Relaxed structures: RaPbSO6

In RaPbSO6, every Ra atom was replaced by Ca, Sr or Ba. Each began in the structure of RaPbSO6, and the atoms and the lattice relaxed within its symmetry.

RaPbSO6 (P312), relaxed in HSE06 (our DFT code):
{"group": "P312", "cell": {"a": 5.197, "c": 5.785}, "sites": [["O", "6l", 0.2666, 0.014, 0.6727], ["Pb", "1f", "2/3", "1/3", 0.5], ["Ra", "1c", "1/3", "2/3", 0], ["S", "1b", 0, 0, 0.5]]}

RaPbSO6 (P312), relaxed in LDA (our DFT code):
{"group": "P312", "cell": {"a": 5.192, "c": 5.642}, "sites": [["O", "6l", 0.265, 0.0121, 0.6782], ["Pb", "1f", "2/3", "1/3", 0.5], ["Ra", "1c", "1/3", "2/3", 0], ["S", "1b", 0, 0, 0.5]]}

RaPbSO6 (P312), relaxed in HISS+SOC (our DFT code):
{"group": "P312", "cell": {"a": 5.154, "c": 5.77}, "sites": [["O", "6l", 0.2671, 0.0144, 0.6706], ["Pb", "1f", "2/3", "1/3", 0.5], ["Ra", "1c", "1/3", "2/3", 0], ["S", "1b", 0, 0, 0.5]]}

CaPbSO6 (P312), relaxed in PBEsol (VASP):
{"group": "P312", "cell": {"a": 5.142, "c": 4.861}, "sites": [["Ca", "1c", "1/3", "2/3", 0], ["O", "6l", 0.2657, 0.0017, 0.7069], ["Pb", "1f", "2/3", "1/3", 0.5], ["S", "1b", 0, 0, 0.5]]}

CaPbSO6 (P312), relaxed in LDA (our DFT code):
{"group": "P312", "cell": {"a": 5.093, "c": 4.76}, "sites": [["Ca", "1c", "1/3", "2/3", 0], ["O", "6l", 0.2656, 0.0008, 0.709], ["Pb", "1f", "2/3", "1/3", 0.5], ["S", "1b", 0, 0, 0.5]]}

CaPbSO6 (P312), relaxed in r2SCAN+rVV10 (VASP):
{"group": "P312", "cell": {"a": 5.133, "c": 4.835}, "sites": [["Ca", "1c", "1/3", "2/3", 0], ["O", "6l", 0.266, 0.0018, 0.7066], ["Pb", "1f", "2/3", "1/3", 0.5], ["S", "1b", 0, 0, 0.5]]}

CaPbSO6 (P312), relaxed in HISS+SOC (our DFT code):
{"group": "P312", "cell": {"a": 5.07, "c": 4.885}, "sites": [["Ca", "1c", "1/3", "2/3", 0], ["O", "6l", 0.2671, 0.0043, 0.6992], ["Pb", "1f", "2/3", "1/3", 0.5], ["S", "1b", 0, 0, 0.5]]}

SrPbSO6 (P312), relaxed in HSE06 (our DFT code):
{"group": "P312", "cell": {"a": 5.149, "c": 5.226}, "sites": [["O", "6l", 0.2667, 0.0085, 0.6899], ["Pb", "1f", "2/3", "1/3", 0.5], ["S", "1b", 0, 0, 0.5], ["Sr", "1c", "1/3", "2/3", 0]]}

SrPbSO6 (P312), relaxed in LDA (our DFT code):
{"group": "P312", "cell": {"a": 5.139, "c": 5.077}, "sites": [["O", "6l", 0.2653, 0.0062, 0.6968], ["Pb", "1f", "2/3", "1/3", 0.5], ["S", "1b", 0, 0, 0.5], ["Sr", "1c", "1/3", "2/3", 0]]}

SrPbSO6 (P312), relaxed in HISS+SOC (our DFT code):
{"group": "P312", "cell": {"a": 5.106, "c": 5.207}, "sites": [["O", "6l", 0.2673, 0.0092, 0.6879], ["Pb", "1f", "2/3", "1/3", 0.5], ["S", "1b", 0, 0, 0.5], ["Sr", "1c", "1/3", "2/3", 0]]}

BaPbSO6 (P312), relaxed in PBEsol (VASP):
{"group": "P312", "cell": {"a": 5.224, "c": 5.526}, "sites": [["Ba", "1c", "1/3", "2/3", 0], ["O", "6l", 0.265, 0.0106, 0.6835], ["Pb", "1f", "2/3", "1/3", 0.5], ["S", "1b", 0, 0, 0.5]]}

BaPbSO6 (P312), relaxed in LDA (our DFT code):
{"group": "P312", "cell": {"a": 5.175, "c": 5.456}, "sites": [["Ba", "1c", "1/3", "2/3", 0], ["O", "6l", 0.265, 0.0102, 0.6839], ["Pb", "1f", "2/3", "1/3", 0.5], ["S", "1b", 0, 0, 0.5]]}

BaPbSO6 (P312), relaxed in r2SCAN+rVV10 (VASP):
{"group": "P312", "cell": {"a": 5.211, "c": 5.541}, "sites": [["Ba", "1c", "1/3", "2/3", 0], ["O", "6l", 0.2654, 0.0107, 0.6818], ["Pb", "1f", "2/3", "1/3", 0.5], ["S", "1b", 0, 0, 0.5]]}

BaPbSO6 (P312), relaxed in HISS+SOC (our DFT code):
{"group": "P312", "cell": {"a": 5.138, "c": 5.594}, "sites": [["Ba", "1c", "1/3", "2/3", 0], ["O", "6l", 0.2672, 0.0131, 0.6756], ["Pb", "1f", "2/3", "1/3", 0.5], ["S", "1b", 0, 0, 0.5]]}

BaPbSO6 (P312), held on the lattice of RaPbSO6, relaxed in HSE06 (our DFT code):
{"group": "P312", "cell": {"a": 5.2, "c": 5.784}, "sites": [["Ba", "1c", "1/3", "2/3", 0], ["O", "6l", 0.2665, 0.012, 0.6731], ["Pb", "1f", "2/3", "1/3", 0.5], ["S", "1b", 0, 0, 0.5]]}

BaPbSO6 (P312), held on the lattice of RaPbSO6, relaxed in PBEsol (VASP):
{"group": "P312", "cell": {"a": 5.242, "c": 5.711}, "sites": [["Ba", "1c", "1/3", "2/3", 0], ["O", "6l", 0.2651, 0.0102, 0.6785], ["Pb", "1f", "2/3", "1/3", 0.5], ["S", "1b", 0, 0, 0.5]]}

BaPbSO6 (P312), held on the lattice of RaPbSO6, relaxed in r2SCAN (our DFT code):
{"group": "P312", "cell": {"a": 5.234, "c": 5.786}, "sites": [["Ba", "1c", "1/3", "2/3", 0], ["O", "6l", 0.2657, 0.0107, 0.675], ["Pb", "1f", "2/3", "1/3", 0.5], ["S", "1b", 0, 0, 0.5]]}

BaPbSO6 (P312), held on the lattice of RaPbSO6, relaxed in LDA (our DFT code):
{"group": "P312", "cell": {"a": 5.192, "c": 5.641}, "sites": [["Ba", "1c", "1/3", "2/3", 0], ["O", "6l", 0.2649, 0.0095, 0.6787], ["Pb", "1f", "2/3", "1/3", 0.5], ["S", "1b", 0, 0, 0.5]]}

BaPbSO6 (P312), held on the lattice of RaPbSO6, relaxed in r2SCAN+rVV10 (VASP):
{"group": "P312", "cell": {"a": 5.226, "c": 5.735}, "sites": [["Ba", "1c", "1/3", "2/3", 0], ["O", "6l", 0.2654, 0.0099, 0.6766], ["Pb", "1f", "2/3", "1/3", 0.5], ["S", "1b", 0, 0, 0.5]]}

BaPbSO6 (P312), held on the lattice of RaPbSO6, relaxed in HISS+SOC (our DFT code):
{"group": "P312", "cell": {"a": 5.153, "c": 5.771}, "sites": [["Ba", "1c", "1/3", "2/3", 0], ["O", "6l", 0.2672, 0.0127, 0.671], ["Pb", "1f", "2/3", "1/3", 0.5], ["S", "1b", 0, 0, 0.5]]}
